Relaxed structures from a DFT study of interstitial B in HfZrO4 (P21)

They can include metastable forms and reference structures, such as a clean host or a free molecule. Learned potentials proposed many of the starting structures, and made any amorphous part.

A periodic cell (BHf16O64Zr16, charge +3), relaxed in r2SCAN:
97
Lattice="-0.0046 0 10.5321 10.0993 0 5.2652 -0.0023 10.1551 5.266" pbc="T T T"
O 2.308 0.359 1.796
Zr 1.142 2.632 2.514
Zr 3.961 0.081 3.064
O 2.918 3.175 3.339
O 0.219 1.288 3.883
O 0.19 6.369 3.894
O 5.323 1.337 3.997
O 0.218 3.839 4.055
O 7.984 0.716 4.622
O 2.853 0.767 4.62
O 2.857 5.778 4.563
Hf 3.898 2.613 5.161
Hf 1.138 0.015 5.477
Hf 6.266 0.046 5.488
Hf 1.158 5.119 5.465
O 2.208 8.488 5.846
O 2.201 3.327 6.006
O 7.217 3.288 5.989
O 4.836 1.308 6.521
O 9.899 1.346 6.549
O 4.882 6.448 6.467
O 4.859 3.865 6.69
O 7.183 0.723 7.233
O 7.208 5.78 7.212
O 2.165 5.875 7.189
O 2.125 0.699 7.28
Zr 1.173 2.595 7.733
Zr 6.213 2.575 7.777
Zr 6.305 7.538 7.79
Zr 1.165 7.676 7.79
Zr 8.899 0.043 8.117
Zr 3.832 5.101 8.084
Zr 8.934 5.108 8.08
O 7.954 3.261 8.622
O 2.914 8.331 8.626
O 7.958 8.311 8.59
O 2.885 3.21 8.661
O 0.171 1.324 9.143
O 5.206 6.349 9.146
O 5.141 1.284 9.181
O 0.171 6.409 9.153
O 5.25 3.829 9.347
O 0.185 3.854 9.33
O 0.177 8.927 9.343
O 5.282 8.916 9.279
O 7.884 5.846 9.827
O 7.874 0.781 9.856
O 2.838 5.802 9.856
O 2.897 0.419 10.089
Hf 3.912 2.611 10.427
Hf 8.914 2.583 10.379
Hf 3.853 7.609 10.372
Hf 8.899 7.606 10.368
Hf 0.839 0.055 10.626
Hf 6.186 0.067 10.69
Hf 1.143 5.099 10.706
Hf 6.216 5.105 10.716
O 2.169 8.365 11.226
O 7.235 8.367 11.227
O 2.167 3.212 11.259
O 7.241 3.298 11.258
O 4.841 6.372 11.742
O 9.883 1.307 11.753
O 4.867 1.369 11.818
O 9.913 6.409 11.762
O 4.849 3.853 11.92
O 9.903 3.861 11.924
O 4.855 8.917 11.885
O 9.886 8.94 11.913
O 7.144 0.703 12.486
O 2.107 5.748 12.471
O 7.208 5.806 12.455
Zr 6.227 2.604 13.018
Zr 1.153 7.624 12.976
Zr 6.24 7.647 12.979
Zr 8.867 0.041 13.294
Zr 3.837 5.077 13.307
Zr 8.911 5.128 13.341
Zr 3.874 10.122 13.288
O 2.92 8.244 13.796
O 7.945 3.267 13.901
O 7.943 8.348 13.893
O 5.235 6.336 14.367
O 5.276 8.887 14.531
O 5.227 3.849 14.604
O 0.139 8.901 14.552
O 7.888 5.844 15.12
Hf 3.923 7.514 15.488
Hf 8.889 2.611 15.644
Hf 8.866 7.653 15.644
Hf 6.217 5.096 15.971
O 7.082 8.386 16.53
B 3.039 9.711 16.569
O 4.371 9.166 16.92
O 9.877 6.385 17.007
O 9.901 3.854 17.204
O 9.86 8.916 17.179

A periodic cell (BHf16O64Zr16, charge +1), relaxed in r2SCAN:
97
Lattice="-0.0046 0 10.5321 10.0993 0 5.2652 -0.0023 10.1551 5.266" pbc="T T T"
O 2.178 0.789 1.887
Zr 1.005 2.534 2.402
Zr 3.948 0.159 2.807
O 2.779 3.414 3.249
O 0.17 1.276 3.859
O 0.205 6.354 3.865
O 5.486 1.176 4.02
O 0.181 3.813 4.041
O 8.014 0.66 4.604
O 2.88 0.789 4.558
O 2.851 5.862 4.594
Hf 3.944 2.475 5.145
Hf 1.191 0.011 5.417
Hf 1.171 5.081 5.438
O 7.225 3.237 5.948
O 2.236 3.289 5.918
O 2.204 8.379 5.967
O 4.86 1.236 6.483
O 9.874 1.276 6.479
O 4.847 6.347 6.486
O 4.896 3.795 6.722
O 2.163 0.709 7.169
O 7.221 0.692 7.209
O 2.158 5.777 7.19
O 7.205 5.776 7.195
Zr 1.169 2.543 7.693
Zr 1.225 7.632 7.75
Zr 6.236 7.648 7.743
Zr 6.244 2.524 7.759
Zr 3.873 5.078 8.076
Zr 8.924 5.121 8.055
O 2.879 3.224 8.577
O 7.915 3.29 8.636
O 7.986 8.3 8.604
O 2.886 8.389 8.624
O 0.223 1.287 9.126
O 5.202 1.26 9.069
O 5.251 6.34 9.128
O 0.182 6.356 9.13
O 0.18 3.821 9.292
O 0.2 8.891 9.335
O 5.27 8.869 9.323
O 5.182 3.807 9.448
O 2.857 0.656 9.788
O 7.899 0.781 9.823
O 2.833 5.841 9.811
O 7.922 5.836 9.836
Hf 3.795 2.45 10.28
Hf 3.883 7.632 10.325
Hf 8.891 2.562 10.376
Hf 8.991 7.639 10.358
Hf 1.173 0.009 10.71
Hf 1.165 5.079 10.664
Hf 6.295 5.112 10.658
Hf 6.292 10.104 10.73
O 2.095 3.213 11.163
O 7.299 8.295 11.245
O 2.236 8.4 11.238
O 7.165 3.295 11.255
O 4.953 1.23 11.616
O 9.911 1.281 11.711
O 4.857 6.293 11.734
O 9.902 6.348 11.734
O 9.902 3.813 11.9
O 4.909 8.844 11.918
O 9.943 8.898 11.933
O 4.483 3.623 12.144
O 2.147 5.809 12.412
O 7.237 0.669 12.464
O 7.184 5.748 12.468
Zr 6.233 2.431 13.038
Zr 1.192 7.639 12.978
Zr 6.272 7.616 13.001
B 3.81 2.791 13.122
Zr 8.919 5.084 13.333
Zr 3.875 10.113 13.279
Zr 8.923 10.14 13.341
Zr 3.844 5.349 13.394
O 2.959 8.217 13.844
O 7.928 3.218 13.872
O 7.948 8.327 13.896
O 5.286 6.41 14.459
O 5.166 3.85 14.609
O 0.254 8.894 14.577
O 5.256 8.905 14.583
O 7.911 5.792 15.105
Hf 8.901 2.537 15.59
Hf 8.943 7.608 15.638
Hf 3.906 7.679 15.688
Hf 6.263 10.117 15.924
Hf 6.229 5.072 15.991
O 7.256 8.329 16.495
O 9.91 6.353 17
O 9.837 3.829 17.155
O 4.873 8.909 17.206
O 9.933 8.896 17.179
Zr 8.953 10.153 18.6

A periodic cell (BHf16O64Zr16, charge -1), relaxed in r2SCAN:
97
Lattice="-0.0046 0 10.5321 10.0993 0 5.2652 -0.0023 10.1551 5.266" pbc="T T T"
O 1.962 0.382 1.97
Zr 1.284 2.416 2.372
Zr 3.877 0.19 2.746
O 2.818 3.519 3.39
O 0.205 6.343 3.836
O 0.189 1.289 3.877
O 5.506 1.206 4.062
O 0.17 3.817 4.078
O 2.859 0.819 4.525
O 8.022 0.656 4.619
O 2.866 5.885 4.591
Hf 3.976 2.522 5.028
Hf 1.181 0.03 5.415
Hf 1.193 5.06 5.422
O 2.149 8.268 5.904
O 2.246 3.276 5.951
O 7.265 3.269 5.985
O 4.848 1.267 6.497
O 9.894 1.267 6.46
O 4.856 6.369 6.486
O 4.921 3.824 6.717
O 2.154 0.689 7.185
O 7.22 0.697 7.216
O 2.152 5.753 7.208
O 7.232 5.801 7.22
Zr 1.2 2.555 7.698
Zr 1.219 7.647 7.713
Zr 6.215 7.662 7.747
Zr 6.22 2.535 7.763
Zr 3.884 0.006 8.04
Zr 8.965 5.059 8.036
Zr 8.97 0.028 8.054
Zr 3.865 5.066 8.084
O 2.912 3.202 8.585
O 7.9 3.28 8.648
O 2.904 8.306 8.604
O 7.956 8.316 8.6
O 0.223 1.283 9.118
O 5.208 1.282 9.109
O 5.254 6.349 9.126
O 0.179 6.371 9.112
O 0.176 3.839 9.279
O 0.206 8.906 9.312
O 5.243 8.899 9.312
O 5.185 3.821 9.46
O 7.919 0.772 9.816
O 2.848 5.819 9.825
O 7.924 5.812 9.835
O 2.859 0.655 9.877
Hf 3.882 7.629 10.318
Hf 8.962 7.604 10.338
Hf 3.791 2.472 10.386
Hf 8.912 2.571 10.368
Hf 1.154 5.085 10.672
Hf 6.299 5.103 10.67
Hf 6.28 10.121 10.74
O 2.035 3.255 11.062
O 7.257 8.272 11.217
O 2.223 8.396 11.21
O 7.177 3.311 11.273
O 4.992 1.234 11.653
O 9.916 1.286 11.717
O 4.865 6.297 11.732
O 9.909 6.323 11.71
O 9.911 3.802 11.916
O 4.89 8.867 11.927
O 9.864 8.858 11.887
O 4.461 3.611 12.143
O 2.171 5.833 12.418
O 7.246 0.685 12.467
O 7.189 5.77 12.479
Zr 1.198 7.642 12.966
Zr 6.274 7.641 12.996
Zr 6.157 2.491 13.073
B 3.647 2.663 13.058
Zr 8.933 0.017 13.331
Zr 8.917 5.07 13.326
Zr 3.876 5.313 13.404
O 2.943 8.279 13.838
O 7.927 3.234 13.903
O 7.95 8.353 13.881
O 5.283 6.442 14.451
O 0.218 8.866 14.546
O 5.266 3.921 14.623
O 5.264 8.932 14.574
O 7.921 5.822 15.106
Hf 8.933 2.55 15.615
Hf 8.945 7.626 15.616
Hf 3.905 7.683 15.664
Hf 1.122 10.105 15.939
Hf 6.283 10.137 15.935
Hf 6.258 5.104 16.02
O 7.248 8.335 16.49
O 9.911 6.366 16.987
O 9.899 3.811 17.175
O 4.847 8.918 17.182
O 9.924 8.902 17.163

A periodic cell (BHf16O64Zr16, atomic moments summing to 0.7 μB), relaxed in r2SCAN:
97
Lattice="-0.0046 0 10.5321 10.0993 0 5.2652 -0.0023 10.1551 5.266" pbc="T T T"
O 2.017 0.5 1.938
Zr 1.175 2.44 2.407
Zr 3.897 0.172 2.776
O 2.81 3.516 3.352
O 0.21 6.342 3.848
O 0.168 1.277 3.875
O 5.452 1.212 4.008
O 0.184 3.802 4.067
O 2.852 0.821 4.546
O 7.995 0.679 4.602
O 2.867 5.884 4.598
Hf 3.954 2.519 5.102
Hf 1.182 0.018 5.416
Hf 1.186 5.073 5.426
O 2.242 3.286 5.944
O 2.167 8.303 5.922
O 7.259 3.263 5.973
O 4.853 1.257 6.477
O 9.873 1.265 6.47
O 4.856 6.357 6.487
O 4.909 3.808 6.719
O 2.155 0.697 7.181
O 7.211 0.69 7.208
O 2.156 5.762 7.202
O 7.229 5.793 7.21
Zr 1.184 2.548 7.703
Zr 1.219 7.641 7.725
Zr 6.224 7.656 7.74
Zr 6.24 2.529 7.759
Zr 8.957 5.076 8.041
Zr 8.944 0.005 8.059
Zr 3.868 5.075 8.082
O 2.898 3.212 8.586
O 7.907 3.286 8.646
O 2.893 8.34 8.616
O 7.959 8.318 8.606
O 0.214 1.282 9.122
O 5.203 1.278 9.087
O 0.191 6.362 9.123
O 5.256 6.352 9.128
O 0.184 3.826 9.294
O 0.203 8.897 9.32
O 5.246 8.897 9.312
O 5.19 3.819 9.455
O 2.859 0.657 9.838
O 7.902 0.78 9.814
O 2.85 5.82 9.825
O 7.932 5.824 9.83
Hf 3.812 2.462 10.332
Hf 3.88 7.631 10.323
Hf 8.972 7.619 10.346
Hf 8.906 2.565 10.372
Hf 1.17 5.074 10.679
Hf 6.306 5.119 10.657
Hf 6.272 10.124 10.717
O 2.075 3.216 11.12
O 7.269 8.295 11.22
O 2.225 8.397 11.222
O 7.168 3.307 11.263
O 4.968 1.23 11.641
O 9.912 1.281 11.715
O 4.871 6.297 11.73
O 9.908 6.331 11.719
O 9.909 3.806 11.913
O 4.892 8.862 11.916
O 9.89 8.869 11.902
O 4.471 3.605 12.156
O 2.173 5.822 12.416
O 7.244 0.694 12.46
O 7.198 5.767 12.468
Zr 1.199 7.634 12.97
Zr 6.274 7.637 12.991
Zr 6.213 2.482 13.053
B 3.653 2.721 13.057
Zr 8.938 0.006 13.329
Zr 8.927 5.082 13.332
Zr 3.875 10.139 13.294
Zr 3.879 5.329 13.407
O 2.95 8.257 13.841
O 7.932 3.232 13.888
O 7.952 8.336 13.887
O 5.297 6.434 14.459
O 5.232 3.887 14.624
O 0.226 8.871 14.555
O 5.263 8.923 14.573
O 7.924 5.807 15.107
Hf 8.927 2.545 15.613
Hf 8.948 7.615 15.627
Hf 3.909 7.683 15.676
Hf 1.139 10.124 15.948
Hf 6.272 10.127 15.929
Hf 6.253 5.093 16.007
O 7.256 8.337 16.493
O 9.916 6.349 16.991
O 9.902 3.801 17.185
O 4.856 8.915 17.191
O 9.926 8.894 17.171

A periodic cell (BHf16O64Zr16, charge +2, atomic moments summing to 0.7 μB), relaxed in r2SCAN:
97
Lattice="-0.0046 0 10.5321 10.0993 0 5.2652 -0.0023 10.1551 5.266" pbc="T T T"
O 2.173 0.773 1.904
Zr 1.183 2.587 2.498
Zr 3.857 0.023 2.799
O 2.955 3.201 3.312
O 5.211 1.241 3.882
O 0.194 1.315 3.866
O 0.232 6.348 3.865
O 0.21 3.834 4.058
O 7.884 0.778 4.539
O 2.85 0.698 4.577
O 2.897 5.821 4.577
Hf 3.866 2.507 5.113
Hf 1.161 0.002 5.429
Hf 6.226 0.023 5.434
Hf 1.193 5.089 5.442
O 2.186 3.277 5.941
O 7.257 3.27 5.968
O 2.225 8.384 5.983
O 4.856 1.278 6.479
O 9.925 1.317 6.475
O 4.854 6.371 6.508
O 4.874 3.824 6.644
O 2.133 0.668 7.187
O 7.222 0.709 7.178
O 7.185 5.782 7.233
O 2.158 5.769 7.255
Zr 1.164 2.536 7.699
Zr 6.259 2.555 7.714
Zr 1.2 7.66 7.714
Zr 6.214 7.635 7.774
Zr 3.898 5.034 8.022
Zr 8.928 0.039 8.065
Zr 8.898 5.109 8.118
O 2.93 3.159 8.517
O 7.975 3.249 8.614
O 2.906 8.271 8.648
O 7.961 8.318 8.612
O 5.244 1.237 9.101
O 0.189 1.275 9.139
O 0.18 6.4 9.121
O 5.307 3.778 9.249
O 5.148 6.335 9.185
O 0.163 3.811 9.269
O 0.203 8.92 9.32
O 5.262 8.884 9.337
O 2.85 0.688 9.81
O 7.905 0.753 9.834
O 7.885 5.835 9.851
O 2.851 5.514 10.043
Hf 3.924 2.423 10.207
Hf 8.894 2.562 10.373
Hf 8.918 7.633 10.374
Hf 3.926 7.662 10.413
Hf 0.809 5.129 10.622
Hf 1.159 0.017 10.711
Hf 6.231 0.025 10.718
Hf 6.207 5.073 10.75
O 2.157 3.405 11.077
O 7.148 3.289 11.237
B 2.997 4.641 11.234
O 2.179 8.273 11.245
O 7.259 8.393 11.24
O 4.302 4.095 11.516
O 9.9 1.291 11.725
O 4.877 1.379 11.735
O 9.941 6.377 11.722
O 4.89 6.419 11.822
O 9.892 3.832 11.898
O 4.856 8.914 11.904
O 9.92 8.922 11.918
O 2.296 5.44 12.302
O 7.226 0.689 12.447
O 7.252 5.876 12.446
Zr 1.156 7.684 13.032
Zr 6.248 7.678 13.005
Zr 6.304 2.517 13.11
Zr 8.92 0.015 13.324
Zr 8.903 5.122 13.274
Zr 3.85 10.137 13.302
Zr 4.056 5.066 13.509
O 7.981 3.275 13.862
O 2.92 8.255 13.857
O 7.957 8.35 13.898
O 5.366 6.376 14.499
O 0.215 8.892 14.581
O 5.239 8.906 14.596
O 5.277 3.769 14.66
O 8.006 5.779 15.158
Hf 8.908 2.523 15.617
Hf 8.892 7.684 15.633
Hf 3.907 7.646 15.657
Hf 6.274 5.103 16.013
O 7.221 8.35 16.515
O 9.88 6.421 17.077
O 9.87 3.849 17.169
O 4.865 8.93 17.211
O 9.917 8.917 17.195

A periodic cell (BHf16O64Zr16, charge +3), relaxed in r2SCAN:
97
Lattice="-0.0046 0 10.5321 10.0993 0 5.2652 -0.0023 10.1551 5.266" pbc="T T T"
O 2.09 0.588 1.968
Zr 1.177 2.439 2.556
O 2.891 3.219 3.361
O 0.14 1.248 3.914
O 5.23 1.252 3.895
O 0.14 6.353 3.87
O 0.167 3.799 4.064
O 2.825 0.73 4.578
O 7.861 0.669 4.586
O 2.833 5.787 4.66
Hf 3.874 2.514 5.097
Hf 1.092 5.061 5.394
O 2.15 8.33 5.937
O 2.194 3.278 5.955
O 7.202 3.278 5.989
O 9.887 1.246 6.522
O 4.811 1.252 6.506
O 4.793 6.317 6.492
O 4.889 3.785 6.636
O 2.107 0.628 7.206
O 7.191 0.72 7.157
O 7.142 5.763 7.204
O 1.993 5.615 7.408
Zr 1.23 2.517 7.673
Zr 1.107 7.835 7.656
Zr 6.211 2.505 7.762
Zr 6.198 7.61 7.756
Zr 3.987 4.976 8.018
Zr 3.837 0.007 8.097
Zr 8.851 0.008 8.107
Zr 8.836 5.075 8.109
Zr 3.855 10.143 8.08
O 3.021 3.094 8.546
O 7.909 3.223 8.642
O 2.847 8.293 8.618
O 7.908 8.328 8.599
B 1.408 5.426 8.72
O 0.305 6.395 9.011
O 0.689 4.177 9.054
O 5.233 1.255 9.181
O 0.145 1.41 9.182
O 5.112 6.326 9.169
O 5.25 3.815 9.335
O 0.14 8.89 9.312
O 5.192 8.865 9.336
O 2.551 5.653 9.689
O 7.839 5.829 9.839
O 2.843 0.717 9.87
O 7.858 0.725 9.852
Hf 8.874 7.644 10.349
Hf 3.874 2.505 10.373
Hf 8.896 2.531 10.394
Hf 3.832 7.641 10.379
Hf 1.133 0.042 10.677
Hf 6.168 5.085 10.728
Hf 1.146 10.126 10.704
Hf 6.137 10.125 10.715
Hf 1.141 4.943 11.07
O 2.125 8.29 11.222
O 7.176 8.327 11.238
O 2.179 3.184 11.305
O 7.245 3.313 11.294
O 9.896 1.261 11.748
O 4.762 6.332 11.738
O 9.89 6.383 11.717
O 4.837 1.264 11.78
O 4.849 3.799 11.947
O 9.884 3.801 11.898
O 4.787 8.879 11.911
O 9.815 8.942 11.873
O 7.197 0.71 12.464
O 2.172 5.778 12.537
O 7.135 5.786 12.473
Zr 6.236 2.533 13.01
Zr 6.176 7.643 13
Zr 1.136 7.655 13.032
Zr 8.916 0.029 13.313
Zr 8.817 5.069 13.255
Zr 3.896 5.05 13.396
O 8.06 3.225 13.932
O 2.871 8.298 13.882
O 7.908 8.291 13.886
O 5.234 6.34 14.431
O 5.27 3.793 14.595
O 0.168 8.938 14.573
O 5.222 8.883 14.588
O 7.971 5.777 15.1
Hf 3.853 7.612 15.63
Hf 8.758 2.361 15.731
Hf 8.871 7.616 15.658
Hf 6.229 5.089 15.961
Hf 6.182 10.141 15.986
O 7.209 8.315 16.502
O 9.851 6.326 17.046
O 9.861 3.734 17.224
O 4.835 8.866 17.206
O 9.862 8.882 17.191

A periodic cell (BHf16O64Zr16, charge +3), relaxed in r2SCAN:
97
Lattice="-0.0046 0 10.5321 10.0993 0 5.2652 -0.0023 10.1551 5.266" pbc="T T T"
O 2.156 0.727 2.15
Zr 1.106 2.869 2.293
O 2.851 3.223 3.341
B 1.784 0.812 3.465
O 0.507 1.238 3.809
O 5.181 1.288 3.872
O 0.14 6.347 3.881
O 0.162 3.826 4.001
O 2.713 0.625 4.468
O 2.808 5.861 4.52
O 7.883 0.759 4.575
Hf 3.895 2.62 5.113
Hf 1.156 5.089 5.417
Hf 6.207 0.029 5.453
O 2.174 3.275 5.938
O 7.196 3.268 5.919
O 2.25 8.456 5.991
O 4.8 1.288 6.447
O 4.844 6.353 6.441
O 9.965 1.366 6.479
O 4.829 3.834 6.612
O 2.151 5.81 7.143
O 7.182 5.771 7.14
O 2.164 0.714 7.204
O 7.187 0.733 7.189
Zr 1.166 2.575 7.723
Zr 6.217 2.59 7.699
Zr 1.213 7.633 7.721
Zr 6.287 7.577 7.715
Zr 3.855 5.111 8.036
Zr 4.114 10.057 7.977
Zr 3.881 0.016 8.09
Zr 8.864 5.133 8.064
O 7.945 3.246 8.586
O 2.893 3.257 8.58
O 2.929 8.349 8.582
O 7.942 8.319 8.616
O 0.162 1.282 9.12
O 5.257 1.29 9.124
O 0.16 6.38 9.087
O 5.215 6.372 9.122
O 0.184 3.837 9.269
O 5.245 3.837 9.284
O 5.283 8.905 9.305
O 0.194 8.925 9.373
O 8.024 0.769 9.813
O 7.851 5.845 9.804
O 2.823 5.869 9.791
O 2.835 0.764 9.888
Hf 3.888 2.561 10.32
Hf 3.867 7.628 10.341
Hf 8.874 2.61 10.387
Hf 8.894 7.626 10.384
Hf 1.123 0.007 10.65
Hf 6.287 0.016 10.649
Hf 1.121 5.165 10.6
Hf 6.172 5.113 10.679
Hf 1.069 10.019 10.966
O 2.169 3.317 11.157
O 7.228 3.304 11.212
O 7.245 8.408 11.245
O 2.186 8.293 11.282
O 4.846 1.254 11.702
O 9.85 1.281 11.743
O 4.798 6.359 11.726
O 9.897 6.374 11.719
O 4.837 3.807 11.895
O 9.894 3.83 11.887
O 4.845 8.91 11.916
O 9.948 8.927 11.953
O 7.164 0.718 12.447
O 7.179 5.815 12.412
O 2.06 5.66 12.462
Zr 6.202 2.564 12.982
Zr 6.197 7.631 12.984
Zr 1.193 7.545 13.07
Zr 3.839 5.081 13.308
Zr 8.889 5.112 13.284
Zr 8.859 10.135 13.281
Zr 8.857 0.025 13.365
O 7.913 3.265 13.84
O 7.924 8.362 13.849
O 2.881 8.345 13.88
O 5.206 6.356 14.372
O 5.21 3.83 14.557
O 0.174 8.895 14.646
O 5.244 8.903 14.588
O 7.882 5.844 15.057
Hf 8.892 2.575 15.581
Hf 3.866 7.62 15.61
Hf 8.912 7.613 15.602
Hf 6.202 5.098 15.913
O 7.298 8.396 16.486
O 9.892 6.402 16.977
O 9.792 3.934 17.068
O 4.964 8.858 17.149
O 9.911 8.864 17.315

A periodic cell (BHf16O64Zr16, charge +2, atomic moments summing to 0.7 μB), relaxed in r2SCAN:
97
Lattice="-0.0046 0 10.5321 10.0993 0 5.2652 -0.0023 10.1551 5.266" pbc="T T T"
O 2.155 0.716 1.93
Zr 1.177 2.553 2.45
Zr 3.882 0.033 2.792
O 2.9 3.26 3.309
O 0.206 1.276 3.888
O 5.229 1.297 3.883
O 0.239 6.342 3.894
O 0.175 3.822 4.021
O 2.878 0.704 4.575
O 7.892 0.773 4.571
O 3.015 5.649 4.807
Hf 3.814 2.551 5.039
Hf 1.178 0.024 5.446
Hf 6.208 0.06 5.425
Hf 1.051 5.003 5.404
O 2.041 3.135 5.877
O 7.128 3.29 5.989
O 2.212 8.337 5.97
B 3.614 5.434 6.129
O 4.368 4.183 6.406
O 4.723 6.421 6.352
O 9.888 1.278 6.484
O 4.867 1.438 6.501
O 2.455 5.639 7.059
O 2.121 0.671 7.212
O 7.208 0.67 7.213
O 7.108 5.765 7.199
Zr 1.161 2.521 7.724
Zr 6.346 2.463 7.81
Zr 6.248 7.64 7.763
Zr 1.22 7.662 7.763
Zr 3.868 0.088 8.049
Zr 8.961 0.008 8.069
Zr 8.896 5.114 8.06
O 2.926 3.044 8.583
O 8.021 3.226 8.588
Zr 3.859 4.913 8.555
O 2.941 8.33 8.593
O 7.959 8.286 8.609
O 0.203 6.361 9.124
O 0.176 1.282 9.168
O 5.24 1.272 9.166
O 5.265 6.351 9.221
O 5.438 3.732 9.3
O 0.215 3.83 9.328
O 0.238 8.899 9.311
O 5.279 8.92 9.314
O 7.911 0.758 9.822
O 7.964 5.8 9.85
O 2.896 0.645 9.876
O 2.731 5.959 9.901
Hf 3.886 2.537 10.384
Hf 8.935 2.527 10.369
Hf 8.951 7.623 10.386
Hf 3.892 7.693 10.385
Hf 1.172 0.005 10.712
Hf 6.251 0.037 10.725
Hf 6.279 5.096 10.743
Hf 1.124 5.077 10.76
O 2.171 3.284 11.237
O 2.19 8.374 11.242
O 7.267 8.386 11.216
O 7.283 3.279 11.258
O 4.863 6.395 11.747
O 4.878 1.302 11.77
O 9.877 1.278 11.768
O 10.01 6.354 11.768
O 4.904 3.846 11.927
O 9.894 3.844 11.919
O 9.949 8.884 11.948
O 4.862 8.974 11.907
O 7.219 0.703 12.475
O 7.244 5.836 12.455
O 2.145 5.775 12.552
Zr 6.252 2.557 13.019
Zr 1.179 7.654 12.992
Zr 6.252 7.689 12.977
Zr 8.925 0.011 13.346
Zr 3.928 5.097 13.278
Zr 8.938 5.111 13.345
O 7.95 3.289 13.912
O 2.915 8.308 13.852
O 7.976 8.328 13.883
O 5.225 6.413 14.376
O 5.306 8.967 14.542
O 5.269 3.838 14.55
O 0.191 8.892 14.601
O 7.929 5.832 15.113
Hf 8.911 2.557 15.633
Hf 8.94 7.654 15.626
Hf 3.932 7.844 15.565
Hf 6.269 5.103 15.903
O 7.236 8.335 16.505
O 9.878 6.367 17.029
O 9.863 3.822 17.183
O 4.884 8.923 17.173
O 9.899 8.903 17.181

A periodic cell (BHf16O64Zr16, charge +2, atomic moments summing to 0.7 μB), relaxed in r2SCAN:
97
Lattice="-0.0046 0 10.5321 10.0993 0 5.2652 -0.0023 10.1551 5.266" pbc="T T T"
O 2.138 0.715 1.903
Zr 1.182 2.558 2.428
O 2.895 3.225 3.321
O 5.217 1.253 3.817
O 0.217 1.273 3.871
O 0.171 6.347 3.882
O 0.189 3.81 4.034
O 2.851 0.706 4.55
O 7.879 0.733 4.542
O 2.84 5.797 4.578
Hf 3.846 2.526 5.072
Hf 1.16 5.076 5.431
O 7.266 3.272 5.932
O 2.167 3.255 5.958
O 2.181 8.353 5.975
O 4.823 1.208 6.388
O 9.874 1.274 6.466
O 4.84 6.344 6.482
O 4.836 3.789 6.647
O 7.194 0.604 7.143
O 2.17 0.714 7.189
O 2.15 5.774 7.188
O 7.2 5.792 7.18
Zr 6.183 2.376 7.541
Zr 1.152 7.627 7.728
Zr 6.224 7.623 7.714
Zr 1.225 2.536 7.763
Zr 3.836 5.11 8.024
Zr 8.924 5.143 8.045
Zr 3.833 10.146 8.031
O 2.982 3.26 8.607
O 2.863 8.312 8.607
O 7.92 8.324 8.616
O 7.839 3.302 8.69
O 5.146 1.212 9.107
O 0.163 1.264 9.12
O 0.188 6.348 9.147
O 5.213 6.342 9.159
O 0.201 3.807 9.317
O 0.188 8.889 9.32
O 5.214 8.867 9.298
O 5.491 3.769 9.381
B 6.781 3.171 9.636
O 7.93 0.749 9.815
O 2.789 0.758 9.831
O 2.854 5.798 9.833
O 7.879 5.809 9.83
Hf 3.836 7.631 10.348
Hf 3.821 2.474 10.363
Hf 9.148 2.457 10.394
Hf 8.909 7.602 10.366
Hf 6.214 10.08 10.647
Hf 1.161 5.088 10.707
Hf 1.209 10.106 10.707
Hf 6.15 5.31 10.792
O 7.21 3.195 10.975
O 2.184 3.273 11.214
O 7.188 8.256 11.209
O 2.186 8.341 11.253
O 4.856 1.28 11.713
O 9.889 6.329 11.746
O 9.964 1.238 11.754
O 4.773 6.415 11.798
O 9.9 3.776 11.923
O 4.923 3.857 11.908
O 4.859 8.885 11.93
O 9.88 8.873 11.923
O 7.219 0.738 12.416
O 2.122 5.755 12.47
O 7.185 5.775 12.474
Zr 6.182 2.518 13.031
Zr 1.165 7.615 13.021
Zr 6.206 7.655 13.052
Zr 3.845 5.08 13.345
Zr 8.922 5.088 13.347
Zr 3.841 10.115 13.32
Zr 8.921 10.144 13.338
O 7.931 3.234 13.787
O 2.879 8.301 13.889
O 7.939 8.325 13.881
O 5.225 6.331 14.418
O 5.232 3.791 14.594
O 0.174 8.879 14.592
O 5.237 8.866 14.603
O 7.897 5.805 15.093
Hf 8.923 2.528 15.593
Hf 3.856 7.609 15.64
Hf 8.919 7.616 15.633
Hf 6.227 10.154 15.948
Hf 6.209 5.066 15.965
Hf 1.127 10.142 15.963
O 7.243 8.365 16.501
O 9.887 6.354 17.012
O 9.878 3.81 17.2
O 4.855 8.889 17.181
O 9.908 8.873 17.199
Zr 8.894 10.144 18.593
